Relaxed structures: Fm-3m SrS(100) on Pbcn MgTe2O5(010)

7 cells of SrS(100) on 3 of MgTe2O5(010), with [013] along [101]; the film is strained by +3.2% and −1.9% in the plane and +0.0% along its normal. The learned potential PET-MAD placed the film on the substrate, for up to three pairs of terminations. DFT then relaxed up to 6 Å on each side of the interface, with the rest of the substrate held and the rest of the film rigid, and the same atoms of each slab alone.

The interface (24 Mg, 120 O, 42 S, 42 Sr and 48 Te atoms), relaxed in r2SCAN+rVV10:
276
Lattice="5.9394 7.2171 0 -11.8787 7.2171 0 0 0 51.2" pbc="T T F"
O 0.073 1.145 6.873
O -4.457 3.613 6.924
O 1.482 3.613 6.924
O -8.987 6.09 6.877
O -3.048 6.09 6.877
O 2.891 6.09 6.877
O -5.866 8.362 6.873
O 0.073 8.362 6.873
O -4.457 10.83 6.924
Mg -7.425 7.225 7.228
Mg -1.486 7.225 7.228
Mg 4.454 7.225 7.228
Te 0.037 2.694 7.89
Te -3.013 4.534 7.884
Te 2.926 4.534 7.884
Te -5.902 9.911 7.89
Te 0.037 9.911 7.89
Te -3.013 11.751 7.884
O -2.03 1.411 8.497
O -6.882 5.818 8.493
O -0.942 5.818 8.493
O -7.969 8.628 8.497
O -2.03 8.628 8.497
O -6.882 13.036 8.493
O 1.053 2.221 9.423
O -4.027 4.995 9.423
O 1.913 4.995 9.423
O -4.887 9.438 9.423
O 1.053 9.438 9.423
O -4.026 12.212 9.423
Te -5.912 6.255 10.036
Te 0.027 6.255 10.036
Te -8.934 8.178 10.039
Te -2.995 8.178 10.039
Te 2.944 8.178 10.039
Te -5.912 13.472 10.036
O -2.704 2.546 10.976
Mg -4.455 3.606 11.031
Mg 1.484 3.606 11.031
O -6.207 4.669 10.972
O -0.268 4.669 10.972
O -7.421 7.222 10.965
O -1.482 7.222 10.965
O 4.457 7.222 10.965
O -8.643 9.764 10.976
O -2.704 9.764 10.976
Mg -4.455 10.823 11.031
O -6.207 11.886 10.972
Mg -1.485 3.609 12.264
O -10.394 7.217 12.317
O -4.454 7.217 12.317
O 1.485 7.217 12.317
Mg -7.424 10.826 12.264
Mg -1.485 10.826 12.264
O 0.295 2.534 12.363
O -3.265 4.683 12.363
O 2.674 4.683 12.363
O -5.644 9.751 12.363
O 0.295 9.751 12.363
O -3.265 11.9 12.363
Te 0.034 0.96 13.306
Te -8.944 6.257 13.306
Te -3.004 6.257 13.306
Te 2.935 6.257 13.306
Te -5.905 8.177 13.306
Te 0.035 8.177 13.306
O -1.88 2.232 13.831
O -7.029 4.985 13.831
O -1.09 4.985 13.831
O -7.819 9.449 13.831
O -1.88 9.449 13.831
O -7.029 12.202 13.831
O 1.09 1.376 14.793
O -4.059 5.841 14.793
O 1.88 5.841 14.793
O -4.85 8.594 14.793
O 1.09 8.594 14.793
O -4.059 13.058 14.793
Te -2.935 2.648 15.318
Te -5.974 4.569 15.318
Te -0.035 4.569 15.318
Te -8.874 9.865 15.318
Te -2.935 9.865 15.318
Te -5.974 11.786 15.318
O -1.485 3.609 16.308
O -6.235 6.142 16.261
O -0.295 6.142 16.261
O -8.614 8.292 16.261
O -2.674 8.292 16.261
O 3.265 8.292 16.261
O -7.424 10.826 16.308
O -1.485 10.826 16.308
O -6.235 13.359 16.261
Mg -10.394 7.217 16.361
Mg -4.454 7.217 16.361
Mg 1.485 7.217 16.361
O -4.455 3.609 17.61
O 1.485 3.609 17.61
Mg -7.424 7.217 17.557
Mg -1.485 7.217 17.557
Mg 4.455 7.217 17.557
O -4.455 10.826 17.61
O 0.295 1.075 17.657
O -9.204 6.142 17.657
O -3.265 6.142 17.657
O 2.674 6.142 17.657
O -5.644 8.292 17.657
O 0.295 8.292 17.657
Te 0.035 2.648 18.6
Te -3.004 4.569 18.6
Te 2.935 4.569 18.6
Te -5.905 9.865 18.6
Te 0.035 9.865 18.6
Te -3.004 11.786 18.6
O -1.88 1.376 19.125
O -7.029 5.841 19.125
O -1.09 5.841 19.125
O -7.819 8.594 19.125
O -1.88 8.594 19.125
O -7.029 13.058 19.125
O 1.09 2.232 20.087
O -4.059 4.985 20.087
O 1.88 4.985 20.087
O -4.85 9.449 20.087
O 1.09 9.449 20.087
O -4.059 12.202 20.087
Te -5.974 6.257 20.612
Te -0.034 6.257 20.612
Te -8.874 8.177 20.612
Te -2.935 8.177 20.612
Te 3.004 8.177 20.612
Te -5.974 13.474 20.612
O -2.674 2.534 21.554
O -6.235 4.683 21.554
O -0.295 4.683 21.554
O -7.424 7.217 21.601
O -1.485 7.217 21.601
O 4.455 7.217 21.601
O -8.614 9.751 21.554
O -2.674 9.751 21.554
O -6.235 11.9 21.554
Mg -4.455 3.609 21.654
Mg 1.485 3.609 21.654
Mg -4.455 10.826 21.654
O 0.192 9.711 22.819
Mg -1.507 10.815 22.84
Mg -1.421 3.568 22.888
O -3.213 4.657 22.945
O -4.431 7.227 22.924
Mg -7.469 10.858 22.906
O -3.21 11.938 22.863
O 0.367 2.531 23.043
O -10.323 7.227 23.003
O 1.446 7.254 23.003
O -5.639 9.791 23.012
O 2.608 4.698 23.084
Te -8.734 6.267 23.801
Te -0.16 8.207 23.833
Te -2.934 6.241 23.877
Te -5.881 8.179 23.913
Te 0.157 0.964 24.033
Te 2.835 6.302 24.021
O -6.929 4.927 24.346
O -1.981 9.462 24.44
O -1.877 2.208 24.451
O -1.048 4.986 24.51
O -7.896 9.43 24.461
O -6.992 12.214 24.484
O 0.726 8.837 25.336
O -3.98 5.797 25.357
O -4.847 8.564 25.433
O -3.634 12.973 25.375
O 1.807 6.02 25.579
O -10.693 8.559 25.565
Te -3.132 2.88 25.66
Te -5.681 11.627 25.68
Te -6.025 4.694 25.977
Te -2.924 9.73 26.081
Te -8.647 9.963 26.099
Te -0.224 4.665 26.2
O -6.372 6.42 26.585
O -2.576 8.027 26.748
Mg -4.405 7.091 26.803
O -6.886 10.53 26.783
O -1.912 3.879 26.857
O -0.452 6.349 26.929
Mg -9.951 6.962 26.861
Mg 1.059 7.675 26.853
O 2.773 8.759 26.944
O -1.479 10.857 26.924
O -5.683 12.983 26.953
O -8.555 8.39 27.075
S -4.601 5.503 28.947
Sr -6.792 8.106 28.935
Sr -1.917 6.919 29.018
S -4.041 9.563 29.051
Sr -2.817 2.804 29.172
S 0.504 8.523 29.237
S -9.172 6.376 29.286
Sr -1.405 11.12 29.35
Sr -5.796 12.101 29.3
S -0.281 4.354 29.42
Sr 1.158 1.819 29.531
S 4.64 7.488 29.484
S -8.32 10.626 29.497
Sr 2.173 5.933 29.562
Sr -4.702 5.477 32.181
S -2.171 7.012 32.19
S -6.459 7.975 32.173
Sr -3.93 9.524 32.193
S -3.048 2.903 32.264
Sr -0.51 4.428 32.343
Sr -9.002 6.445 32.306
Sr 0.375 8.551 32.288
S -1.336 11.104 32.266
S -5.584 12.1 32.325
S 1.209 1.813 32.395
S 2.046 5.975 32.399
Sr 4.603 7.506 32.373
Sr -8.112 10.556 32.378
Sr 1.202 1.828 35.304
Sr -3.04 2.859 35.304
S -0.495 4.406 35.304
S -4.737 5.437 35.304
Sr 2.051 5.952 35.304
S -8.979 6.468 35.304
Sr -2.192 6.983 35.304
S 4.596 7.499 35.304
Sr -6.434 8.014 35.304
S 0.354 8.53 35.304
S -3.889 9.561 35.304
S -8.131 10.592 35.304
Sr -1.343 11.107 35.304
Sr -5.585 12.138 35.304
S 1.202 1.828 38.317
S -3.04 2.859 38.317
Sr -0.495 4.406 38.317
Sr -4.737 5.437 38.317
S 2.051 5.952 38.317
Sr -8.979 6.468 38.317
S -2.192 6.983 38.317
Sr 4.596 7.499 38.317
S -6.434 8.014 38.317
Sr 0.354 8.53 38.317
Sr -3.889 9.561 38.317
Sr -8.131 10.592 38.317
S -1.343 11.107 38.317
S -5.585 12.138 38.317
Sr 1.207 1.832 41.332
Sr -3.035 2.863 41.332
S -0.49 4.411 41.316
S -4.733 5.442 41.316
Sr 2.055 5.956 41.332
S -8.975 6.473 41.316
Sr -2.187 6.987 41.332
S 4.601 7.505 41.316
Sr -6.429 8.018 41.332
S 0.358 8.536 41.316
S -3.884 9.566 41.316
S -8.127 10.598 41.316
Sr -1.339 11.111 41.332
Sr -5.581 12.142 41.332
S 1.207 1.833 44.31
S -3.035 2.864 44.31
Sr -0.49 4.409 44.265
Sr -4.733 5.44 44.265
S 2.056 5.957 44.31
Sr -8.975 6.471 44.265
S -2.187 6.988 44.31
Sr 4.601 7.502 44.265
S -6.429 8.019 44.31
Sr 0.358 8.533 44.265
Sr -3.884 9.564 44.265
Sr -8.127 10.595 44.265
S -1.338 11.112 44.31
S -5.581 12.143 44.31

The strained slab of Fm-3m SrS(100) alone (42 S and 42 Sr atoms), relaxed in r2SCAN+rVV10:
84
Lattice="5.9394 7.2171 0 -11.8787 7.2171 0 0 0 28.8" pbc="T T F"
Sr 1.22 1.874 6.945
Sr -3.021 2.904 6.945
S -0.478 4.453 6.897
S -4.721 5.483 6.898
Sr 2.066 6.002 6.945
S -8.963 6.515 6.896
Sr -2.175 7.029 6.946
S 4.612 7.548 6.897
Sr -6.417 8.061 6.945
S 0.371 8.575 6.898
S -3.872 9.609 6.899
S -8.115 10.64 6.897
Sr -1.326 11.153 6.945
Sr -5.569 12.185 6.945
S 1.215 1.877 9.897
S -3.027 2.907 9.897
Sr -0.481 4.452 9.879
Sr -4.723 5.484 9.879
S 2.064 6 9.897
Sr -8.966 6.515 9.878
S -2.178 7.03 9.898
Sr 4.61 7.545 9.88
S -6.421 8.063 9.897
Sr 0.368 8.576 9.879
Sr -3.874 9.607 9.879
Sr -8.117 10.64 9.879
S -1.33 11.155 9.897
S -5.572 12.185 9.898
Sr 1.215 1.873 12.897
Sr -3.027 2.905 12.897
S -0.481 4.451 12.897
S -4.724 5.482 12.897
Sr 2.064 5.998 12.897
S -8.966 6.513 12.897
Sr -2.179 7.029 12.897
S 4.609 7.544 12.897
Sr -6.421 8.06 12.897
S 0.367 8.575 12.897
S -3.875 9.606 12.897
S -8.118 10.637 12.897
Sr -1.33 11.153 12.897
Sr -5.572 12.184 12.897
S 1.215 1.873 15.91
S -3.027 2.905 15.91
Sr -0.481 4.451 15.91
Sr -4.724 5.482 15.91
S 2.064 5.998 15.91
Sr -8.966 6.513 15.91
S -2.179 7.029 15.91
Sr 4.609 7.544 15.91
S -6.421 8.06 15.91
Sr 0.367 8.575 15.91
Sr -3.875 9.606 15.91
Sr -8.118 10.637 15.91
S -1.33 11.153 15.91
S -5.572 12.184 15.91
Sr 1.22 1.877 18.926
Sr -3.022 2.908 18.926
S -0.477 4.457 18.91
S -4.72 5.488 18.91
Sr 2.068 6.001 18.926
S -8.962 6.519 18.91
Sr -2.174 7.032 18.926
S 4.614 7.55 18.91
Sr -6.416 8.063 18.926
S 0.371 8.581 18.91
S -3.871 9.612 18.91
S -8.113 10.643 18.91
Sr -1.325 11.156 18.926
Sr -5.568 12.188 18.926
S 1.22 1.878 21.904
S -3.022 2.909 21.904
Sr -0.477 4.454 21.859
Sr -4.72 5.485 21.859
S 2.069 6.002 21.904
Sr -8.962 6.516 21.859
S -2.174 7.033 21.904
Sr 4.614 7.547 21.859
S -6.416 8.064 21.904
Sr 0.371 8.579 21.859
Sr -3.871 9.61 21.859
Sr -8.114 10.64 21.859
S -1.325 11.157 21.904
S -5.567 12.188 21.904
